Relaxed structures from a DFT study of PH3 adsorbed on hydroxylated hexagonal La2O3(0001), with 10.0 OH per nm²

They can include metastable forms and reference structures, such as a clean host or a free molecule. Learned potentials proposed many of the starting structures, and made any amorphous part.

A slab (H15La36O60P), relaxed in r2SCAN+rVV10 with the first 45 atoms held:
112
Lattice="11.7859 0 0 -5.893 10.2069 0 0 0 29" pbc="T T F"
O 1.963 1.134 5
O 5.891 1.134 5
O 9.82 1.134 5
O -0.001 4.536 5
O 3.927 4.536 5
O 7.856 4.536 5
O -1.966 7.938 5
O 1.963 7.938 5
O 5.891 7.938 5
La -0.001 2.267 5.603
La 3.928 2.267 5.603
La 7.856 2.267 5.603
La -1.965 5.67 5.603
La 1.963 5.67 5.603
La 5.892 5.67 5.603
La -3.93 9.072 5.603
La -0.001 9.072 5.603
La 3.928 9.072 5.603
O 3.926 0 7.106
O 7.855 0 7.106
O 11.784 0 7.106
O 1.962 3.402 7.106
O 5.891 3.402 7.106
O 9.82 3.402 7.106
O -0.002 6.805 7.106
O 3.926 6.805 7.106
O 7.855 6.805 7.106
La 1.96 1.131 8.585
La 5.888 1.131 8.585
La 9.817 1.131 8.585
La -0.005 4.533 8.585
La 3.924 4.533 8.585
La 7.853 4.533 8.585
La -1.969 7.936 8.585
La 1.96 7.936 8.585
La 5.888 7.936 8.585
O -0.004 2.265 9.241
O 3.924 2.265 9.241
O 7.853 2.265 9.241
O -1.968 5.668 9.241
O 1.96 5.668 9.241
O 5.889 5.668 9.241
O -3.933 9.07 9.241
O -0.004 9.07 9.241
O 3.924 9.07 9.241
O 1.883 1.145 11.04
O 5.869 1.06 11.01
O 9.892 1.186 11.046
O 5.891 7.933 10.963
O 3.967 4.57 11.118
O 7.779 4.565 11.077
O -1.892 7.868 11.114
O 1.948 7.922 11.132
O -0.008 4.555 11.233
La 3.885 2.215 11.683
La 7.844 2.213 11.695
La 2.028 5.651 11.742
La 5.889 5.775 11.73
La -3.935 9.046 11.72
La 0.002 9.09 11.671
La 3.992 9.119 11.741
La 0.002 2.263 11.795
La -2.066 5.627 11.755
O 5.798 2.785 13.236
O -5.665 9.856 13.249
O 2.392 3.168 13.309
O -3.994 7.079 13.287
O 4.062 7.311 13.308
O 3.657 0.113 13.368
O 8.159 0.258 13.394
O 9.149 3.258 13.356
H 5.88 3.664 13.689
O 0.063 8.717 14.014
O -1.588 5.829 14.128
O 1.737 5.84 14.103
O 5.855 5.203 14.238
O -0.136 2.349 14.384
La 1.831 1.129 14.602
La 5.913 7.783 14.731
La 5.825 0.81 14.812
La 3.669 4.561 14.825
La 8.082 4.753 14.81
La 9.562 1.445 14.912
La -1.939 7.98 14.928
La 2.129 8.024 14.881
La 0.063 4.606 15.18
O 3.915 2.206 15.721
O 7.314 2.573 15.751
O -4.035 9.283 15.843
O 4.42 9.479 15.75
O 3.951 6.655 16.179
O 0.12 6.897 16.289
O -1.916 3.645 16.395
O -3.799 6.639 16.375
O 1.721 9.992 16.357
H 3.696 2.36 16.647
H -4.023 8.733 16.634
H 3.992 9.349 16.605
O -1.118 9.655 16.575
H 7.442 2.331 16.674
O 2.051 4.152 16.67
H 1.046 9.839 17.032
H -1.874 10.097 16.973
H 3.971 6.648 17.139
H -0.008 7.381 17.111
H 9.638 3.699 17.325
H 2.02 4.87 17.311
H -3.733 6.468 17.318
P 0.91 1.632 17.797
H 0.203 2.677 18.434
H 0.319 0.592 18.567
H 2.049 1.742 18.633

A slab (H15La36O60P), relaxed in r2SCAN+rVV10 with the first 45 atoms held:
112
Lattice="11.7859 0 0 -5.893 10.2069 0 0 0 29" pbc="T T F"
O 1.963 1.134 5
O 5.891 1.134 5
O 9.82 1.134 5
O -0.001 4.536 5
O 3.927 4.536 5
O 7.856 4.536 5
O -1.966 7.938 5
O 1.963 7.938 5
O 5.891 7.938 5
La -0.001 2.267 5.603
La 3.928 2.267 5.603
La 7.856 2.267 5.603
La -1.965 5.67 5.603
La 1.963 5.67 5.603
La 5.892 5.67 5.603
La -3.93 9.072 5.603
La -0.001 9.072 5.603
La 3.928 9.072 5.603
O 3.926 0 7.106
O 7.855 0 7.106
O 11.784 0 7.106
O 1.962 3.402 7.106
O 5.891 3.402 7.106
O 9.82 3.402 7.106
O -0.002 6.805 7.106
O 3.926 6.805 7.106
O 7.855 6.805 7.106
La 1.96 1.131 8.585
La 5.888 1.131 8.585
La 9.817 1.131 8.585
La -0.005 4.533 8.585
La 3.924 4.533 8.585
La 7.853 4.533 8.585
La -1.969 7.936 8.585
La 1.96 7.936 8.585
La 5.888 7.936 8.585
O -0.004 2.265 9.241
O 3.924 2.265 9.241
O 7.853 2.265 9.241
O -1.968 5.668 9.241
O 1.96 5.668 9.241
O 5.889 5.668 9.241
O -3.933 9.07 9.241
O -0.004 9.07 9.241
O 3.924 9.07 9.241
O 5.879 1.049 11.013
O 1.891 1.158 11.041
O 9.892 1.184 11.044
O 5.884 7.932 10.964
O 3.971 4.572 11.105
O 7.778 4.577 11.08
O -1.916 7.876 11.12
O 1.943 7.902 11.133
O 0 4.561 11.254
La 3.905 2.214 11.68
La 7.85 2.223 11.682
La 5.885 5.781 11.739
La -3.96 9.072 11.745
La -0.001 9.071 11.655
La 3.988 9.117 11.744
La 0.001 2.251 11.797
La -2.064 5.63 11.752
La 2.043 5.64 11.761
O 5.851 2.792 13.203
O 6.04 9.865 13.245
O 2.489 3.176 13.329
O 9.157 3.264 13.35
O -4.044 7.131 13.31
O 4.042 7.312 13.326
O 3.639 0.122 13.399
O 8.143 0.258 13.39
H 5.87 3.659 13.683
O 0.057 8.659 13.983
O -1.658 5.849 14.122
O 1.75 5.787 14.157
O -0.118 2.369 14.331
O 5.829 5.2 14.258
La 5.896 0.771 14.742
La 1.908 1.279 14.694
La 5.894 7.835 14.744
La 8.057 4.732 14.811
La 9.611 1.432 14.863
La 3.679 4.552 14.9
La -1.992 8.015 14.907
La 2.113 7.992 14.884
La -0.003 4.632 15.188
O 4.109 2.174 15.678
O 7.346 2.527 15.757
O 4.356 9.462 15.793
O -4.08 9.385 15.882
O 3.901 6.619 16.248
O -3.807 6.655 16.341
O 0.077 6.888 16.283
O 1.814 3.517 16.395
O -1.933 3.623 16.384
O 1.703 9.935 16.381
H 4.126 2.274 16.634
H 3.832 9.414 16.603
O -1.097 9.64 16.555
H 7.503 2.202 16.651
H -4.074 8.922 16.724
H 0.97 9.789 16.997
H -1.831 10.109 16.962
H -0.043 7.401 17.088
H 3.822 6.815 17.185
H 2.041 3.414 17.322
H 9.602 3.614 17.31
H -3.644 6.61 17.287
H 6.387 5.182 17.37
P 5.412 4.373 18.007
H 6.352 3.618 18.757
H 5.174 5.306 19.05

A slab (H15La36O60P), relaxed in r2SCAN+rVV10 with the first 45 atoms held:
112
Lattice="11.7859 0 0 -5.893 10.2069 0 0 0 29" pbc="T T F"
O 1.963 1.134 5
O 5.891 1.134 5
O 9.82 1.134 5
O -0.001 4.536 5
O 3.927 4.536 5
O 7.856 4.536 5
O -1.966 7.938 5
O 1.963 7.938 5
O 5.891 7.938 5
La -0.001 2.267 5.603
La 3.928 2.267 5.603
La 7.856 2.267 5.603
La -1.965 5.67 5.603
La 1.963 5.67 5.603
La 5.892 5.67 5.603
La -3.93 9.072 5.603
La -0.001 9.072 5.603
La 3.928 9.072 5.603
O 3.926 0 7.106
O 7.855 0 7.106
O 11.784 0 7.106
O 1.962 3.402 7.106
O 5.891 3.402 7.106
O 9.82 3.402 7.106
O -0.002 6.805 7.106
O 3.926 6.805 7.106
O 7.855 6.805 7.106
La 1.96 1.131 8.585
La 5.888 1.131 8.585
La 9.817 1.131 8.585
La -0.005 4.533 8.585
La 3.924 4.533 8.585
La 7.853 4.533 8.585
La -1.969 7.936 8.585
La 1.96 7.936 8.585
La 5.888 7.936 8.585
O -0.004 2.265 9.241
O 3.924 2.265 9.241
O 7.853 2.265 9.241
O -1.968 5.668 9.241
O 1.96 5.668 9.241
O 5.889 5.668 9.241
O -3.933 9.07 9.241
O -0.004 9.07 9.241
O 3.924 9.07 9.241
O 1.883 1.145 11.039
O 5.869 1.06 11.01
O 9.892 1.186 11.046
O 5.891 7.933 10.963
O 3.967 4.57 11.119
O 7.779 4.566 11.076
O -1.892 7.868 11.114
O 1.948 7.922 11.132
O -0.008 4.556 11.232
La 3.885 2.215 11.683
La 7.844 2.214 11.695
La 2.028 5.651 11.741
La 5.889 5.775 11.73
La -3.935 9.046 11.72
La 0.003 9.09 11.671
La 3.992 9.119 11.741
La 0.003 2.264 11.795
La -2.067 5.627 11.755
O 5.796 2.784 13.236
O 2.391 3.167 13.308
O -3.992 7.08 13.288
O 4.063 7.309 13.307
O -5.664 9.853 13.251
O 3.655 0.113 13.369
O 8.158 0.259 13.395
O 9.146 3.261 13.356
H 5.881 3.663 13.689
O 0.063 8.718 14.014
O -1.586 5.829 14.129
O 1.738 5.839 14.103
O 5.857 5.202 14.237
O -0.138 2.349 14.379
La 1.83 1.129 14.602
La 5.914 7.784 14.731
La 5.824 0.81 14.813
La 3.67 4.56 14.823
La 8.083 4.755 14.812
La 9.561 1.445 14.912
La -1.938 7.98 14.93
La 2.129 8.023 14.882
La 0.064 4.604 15.179
O 3.914 2.205 15.721
O 4.416 9.478 15.748
O 7.313 2.574 15.751
O -4.035 9.285 15.847
O 3.951 6.653 16.178
O 0.122 6.895 16.288
O -1.913 3.643 16.395
O -3.8 6.642 16.377
O 1.721 9.991 16.357
H 3.69 2.368 16.644
H -4.02 8.728 16.633
H 3.989 9.348 16.602
O -1.117 9.653 16.575
H 7.44 2.332 16.675
O 2.053 4.146 16.667
H 1.044 9.839 17.031
H -1.871 10.097 16.975
H 3.97 6.644 17.139
H -0.004 7.377 17.111
H 9.64 3.695 17.326
H 2.02 4.859 17.314
H -3.735 6.47 17.32
P 0.9 1.625 17.794
H 0.226 2.676 18.458
H 0.304 0.587 18.564
H 2.057 1.703 18.61
